Relaxed surfaces of NdNiP2 (Pnma)

Miller indices refer to the conventional cell with roughly a = 18.6 Å, b = 3.8 Å, c = 3.9 Å. A slab's termination, or an adsorbate's site, needn't be the most stable one. Unless it was free, the lattice is the bulk crystal's, which may come from another functional.

A (401) slab (12 Nd, 12 Ni and 24 P atoms), relaxed in r2SCAN:
48
Lattice="3.8515 0 0 0 24.76 0 0 0 22.9927" pbc="T T F"
P 1.462 4.754 7.864
P 0.464 17.134 7.864
Nd 0.718 1.999 8.003
Nd 1.208 14.379 8.003
Ni 1.229 11.121 8.063
Ni 0.697 23.501 8.063
P 3.154 12.152 8.273
P 2.623 24.532 8.273
P 1.241 8.985 8.551
P 0.685 21.365 8.551
Nd 3.17 6.742 9.11
Nd 2.608 19.122 9.11
Ni 3.164 9.938 9.154
Ni 2.613 22.318 9.154
P 2.658 3.721 9.366
P 3.119 16.101 9.366
Ni 1.221 8.802 10.756
Nd 1.207 11.946 10.77
Ni 0.704 21.182 10.756
Nd 0.719 24.326 10.77
P 1.227 2.63 10.851
P 0.699 15.01 10.851
P 1.223 6.684 11.515
P 3.148 9.731 11.478
P 0.703 19.064 11.515
P 2.629 22.111 11.478
P 2.624 1.405 12.142
P 3.153 13.785 12.142
Nd 3.132 4.469 12.223
Ni 3.147 7.613 12.236
Nd 2.645 16.849 12.223
Ni 2.63 19.993 12.236
P 1.193 0.314 13.627
P 0.732 12.694 13.627
Ni 1.238 6.478 13.839
Ni 0.687 18.858 13.839
Nd 1.244 9.673 13.882
Nd 0.682 22.053 13.882
P 3.167 7.43 14.442
P 2.61 19.81 14.442
P 1.228 4.264 14.719
P 0.697 16.644 14.719
Ni 3.155 5.294 14.93
Ni 2.623 17.674 14.93
Nd 3.134 2.037 14.99
Nd 2.643 14.417 14.99
P 3.388 11.661 15.129
P 2.39 24.041 15.129

A (401) slab with H added as an adsorbate (1 H, 24 Nd, 24 Ni and 48 P atoms), relaxed in r2SCAN with the first 52 atoms held:
97
Lattice="7.7029 0 0 0 24.76 0 0 0 22.9927" pbc="T T F"
P 1.462 4.754 6.614
P 5.313 4.754 6.614
P 0.464 17.134 6.614
P 4.315 17.134 6.614
Nd 0.718 1.999 6.753
Nd 4.569 1.999 6.753
Ni 1.229 11.121 6.813
Ni 5.08 11.121 6.813
Nd 1.208 14.379 6.753
Nd 5.059 14.379 6.753
Ni 0.697 23.501 6.813
Ni 4.548 23.501 6.813
P 3.154 12.152 7.023
P 7.005 12.152 7.023
P 2.623 24.532 7.023
P 6.475 24.532 7.023
P 1.241 8.985 7.301
P 5.092 8.985 7.301
P 0.685 21.365 7.301
P 4.536 21.365 7.301
Nd 3.17 6.742 7.86
Nd 7.021 6.742 7.86
Ni 3.164 9.938 7.904
Ni 7.016 9.938 7.904
Nd 2.608 19.122 7.86
Nd 6.459 19.122 7.86
Ni 2.613 22.318 7.904
Ni 6.465 22.318 7.904
P 2.658 3.721 8.116
P 6.509 3.721 8.116
P 3.119 16.101 8.116
P 6.971 16.101 8.116
Ni 1.221 8.802 9.506
Ni 5.073 8.802 9.506
Nd 1.207 11.946 9.52
Nd 5.058 11.946 9.52
Ni 0.704 21.182 9.506
Ni 4.556 21.182 9.506
Nd 0.719 24.326 9.52
Nd 4.57 24.326 9.52
P 1.227 2.63 9.601
P 5.079 2.63 9.601
P 0.699 15.01 9.601
P 4.55 15.01 9.601
P 3.148 9.731 10.228
P 7 9.731 10.228
P 2.629 22.111 10.228
P 6.48 22.111 10.228
P 1.223 6.684 10.265
P 5.074 6.684 10.265
P 0.703 19.064 10.265
P 4.554 19.064 10.265
P 2.6 1.399 10.921
P 6.476 1.413 10.905
P 3.151 13.785 10.891
P 7.003 13.784 10.891
Nd 3.122 4.461 10.98
Nd 6.981 4.467 10.978
Ni 3.147 7.615 10.982
Ni 7.007 7.617 10.979
Nd 2.647 16.846 10.975
Nd 6.499 16.847 10.976
Ni 2.632 19.992 10.977
Ni 6.483 19.993 10.976
P 1.154 0.302 12.448
P 5.059 0.288 12.376
P 0.731 12.692 12.376
P 4.581 12.693 12.375
Ni 1.214 6.482 12.578
Ni 5.063 6.496 12.583
Nd 1.237 9.679 12.627
Nd 5.088 9.68 12.627
Ni 0.693 18.832 12.592
Ni 4.544 18.832 12.591
Nd 0.707 22.023 12.615
Nd 4.539 22.025 12.623
P 3.142 7.442 13.184
P 6.999 7.445 13.18
P 2.618 19.776 13.183
P 6.468 19.78 13.18
P 5.046 4.349 13.384
P 1.189 4.272 13.461
P 0.699 16.628 13.473
P 4.552 16.628 13.471
Ni 3.111 5.314 13.695
Ni 6.983 5.325 13.699
Nd 2.643 14.406 13.742
Nd 6.494 14.405 13.743
Ni 2.626 17.649 13.687
Ni 6.477 17.652 13.689
P 6.348 23.949 13.737
Nd 3.164 2.014 13.867
Nd 6.826 2.048 13.87
P 3.387 11.659 13.88
P 7.238 11.658 13.879
P 2.428 23.985 13.861
H 4.994 1.849 15.141

A (401) slab with H added as an adsorbate (1 H, 24 Nd, 24 Ni and 48 P atoms), relaxed in r2SCAN with the first 52 atoms held:
97
Lattice="7.7029 0 0 0 24.76 0 0 0 22.9927" pbc="T T F"
P 1.462 4.754 6.614
P 5.313 4.754 6.614
P 0.464 17.134 6.614
P 4.315 17.134 6.614
Nd 0.718 1.999 6.753
Nd 4.569 1.999 6.753
Ni 1.229 11.121 6.813
Ni 5.08 11.121 6.813
Nd 1.208 14.379 6.753
Nd 5.059 14.379 6.753
Ni 0.697 23.501 6.813
Ni 4.548 23.501 6.813
P 3.154 12.152 7.023
P 7.005 12.152 7.023
P 2.623 24.532 7.023
P 6.475 24.532 7.023
P 1.241 8.985 7.301
P 5.092 8.985 7.301
P 0.685 21.365 7.301
P 4.536 21.365 7.301
Nd 3.17 6.742 7.86
Nd 7.021 6.742 7.86
Ni 3.164 9.938 7.904
Ni 7.016 9.938 7.904
Nd 2.608 19.122 7.86
Nd 6.459 19.122 7.86
Ni 2.613 22.318 7.904
Ni 6.465 22.318 7.904
P 2.658 3.721 8.116
P 6.509 3.721 8.116
P 3.119 16.101 8.116
P 6.971 16.101 8.116
Ni 1.221 8.802 9.506
Ni 5.073 8.802 9.506
Nd 1.207 11.946 9.52
Nd 5.058 11.946 9.52
Ni 0.704 21.182 9.506
Ni 4.556 21.182 9.506
Nd 0.719 24.326 9.52
Nd 4.57 24.326 9.52
P 1.227 2.63 9.601
P 5.079 2.63 9.601
P 0.699 15.01 9.601
P 4.55 15.01 9.601
P 3.148 9.731 10.228
P 7 9.731 10.228
P 2.629 22.111 10.228
P 6.48 22.111 10.228
P 1.223 6.684 10.265
P 5.074 6.684 10.265
P 0.703 19.064 10.265
P 4.554 19.064 10.265
P 2.625 1.407 10.891
P 6.477 1.407 10.891
P 3.148 13.79 10.936
P 7.007 13.791 10.899
Nd 3.127 4.469 10.973
Nd 6.981 4.469 10.973
Ni 3.146 7.609 10.988
Ni 6.997 7.601 10.981
Nd 2.653 16.862 10.97
Nd 6.5 16.862 10.969
Ni 2.628 19.993 10.991
Ni 6.48 19.995 10.994
P 1.196 0.323 12.379
P 5.048 0.324 12.379
P 0.705 12.713 12.398
P 4.618 12.713 12.389
Ni 1.23 6.48 12.589
Ni 5.079 6.477 12.586
Nd 1.214 9.632 12.62
Nd 5.104 9.634 12.566
Ni 0.704 18.891 12.584
Ni 4.555 18.889 12.586
Nd 0.688 22.069 12.636
Nd 4.535 22.07 12.634
P 3.159 7.438 13.2
P 7.005 7.432 13.194
P 2.626 19.847 13.205
P 6.476 19.841 13.201
P 1.225 4.267 13.469
P 5.076 4.268 13.476
P 0.715 16.673 13.491
P 4.568 16.67 13.491
Nd 3.132 2.044 13.739
Nd 6.983 2.044 13.739
Ni 3.15 5.298 13.679
Ni 7.002 5.296 13.68
Nd 2.646 14.533 13.732
Nd 6.528 14.48 13.749
Ni 2.639 17.707 13.666
Ni 6.492 17.703 13.667
P 3.268 11.656 13.861
P 7.183 11.655 13.866
P 2.393 24.053 13.885
P 6.246 24.051 13.882
H 4.383 11.337 14.718
